Relaxed structures: P63/m Si3N4(0001) on Fd-3m C(111)

1 cell of Si3N4(0001) on 9 of C(111), with [2-1-10] along [10-1]; the film is strained by −0.6% and −0.6% in the plane and +0.4% along its normal. The learned potential PET-MAD placed the film on the substrate, for up to three pairs of terminations. DFT then relaxed up to 6 Å on each side of the interface, with the rest of the substrate held and the rest of the film rigid, and the same atoms of each slab alone.

The strained slab of P63/m Si3N4(0001) alone (52 N and 39 Si atoms), relaxed in r2SCAN+rVV10:
91
Lattice="7.5494 0 0 -3.7747 6.5379 0 0 0 32" pbc="T T F"
N 0.001 5.81 6.995
N 5.205 1.71 7.215
N 1.397 3.353 7.215
N -2.826 5.829 7.215
Si 2.312 0.086 7.467
Si 5.212 0.132 7.467
Si 0.027 4.136 7.469
Si 5.163 2.618 8.63
Si 2.205 2.935 8.629
Si 3.958 5.339 8.629
N 2.465 1.21 8.725
N 3.776 3.631 8.678
N -1.022 3.706 8.726
N 2.334 5.976 8.725
Si 2.379 0.292 10.201
N 5.218 1.686 10.153
N 1.371 3.353 10.152
Si -0.184 4.09 10.203
N 0.001 5.809 10.157
N -2.812 5.852 10.152
Si 1.582 6.509 10.202
N 2.389 1.243 11.634
Si 5.149 2.595 11.62
Si 2.194 2.959 11.618
N -1.011 3.621 11.637
N 3.776 3.63 11.627
Si 3.986 5.336 11.618
N 2.402 6.026 11.636
Si 2.405 0.31 13.083
N 5.182 1.656 13.087
N 1.365 3.401 13.085
Si -0.211 4.101 13.087
N -2.766 5.834 13.084
N 0.001 5.809 13.085
Si 1.586 6.478 13.085
N 2.373 1.246 14.541
Si 5.149 2.592 14.545
Si 2.192 2.962 14.543
N -1.005 3.606 14.544
N 3.777 3.63 14.543
Si 3.989 5.337 14.541
N 2.412 6.037 14.543
Si 2.405 0.31 15.998
N 5.182 1.656 16.002
N 1.365 3.401 16
Si -0.211 4.101 16.002
N -2.766 5.834 15.999
N 0.001 5.809 16
Si 1.586 6.478 16
N 2.373 1.246 17.456
Si 5.149 2.592 17.46
Si 2.192 2.962 17.457
N -1.005 3.606 17.459
N 3.777 3.63 17.458
Si 3.989 5.337 17.456
N 2.412 6.037 17.458
Si 2.405 0.31 18.913
N 5.182 1.656 18.917
N 1.365 3.401 18.915
Si -0.211 4.101 18.917
N -2.766 5.834 18.914
N 0.001 5.809 18.915
Si 1.586 6.478 18.915
N 2.391 1.243 20.36
Si 5.149 2.598 20.377
Si 2.196 2.959 20.376
N -1.013 3.623 20.362
N 3.777 3.631 20.372
Si 3.985 5.335 20.375
N 2.401 6.022 20.36
Si 2.376 0.293 21.788
N 5.227 1.688 21.844
N 1.37 3.347 21.844
Si -0.183 4.087 21.79
N 0.001 5.809 21.84
N -2.817 5.858 21.843
Si 1.585 6.511 21.788
N 2.479 1.211 23.266
N 3.779 3.631 23.306
N -1.03 3.718 23.267
N 2.326 5.962 23.266
Si 5.163 2.618 23.366
Si 2.211 2.937 23.365
Si 3.957 5.336 23.365
Si 2.304 0.074 24.506
Si 5.207 0.145 24.511
Si 0.041 4.138 24.508
N 5.208 1.718 24.782
N 1.405 3.354 24.775
N -2.836 5.829 24.779
N -0.001 5.812 24.981
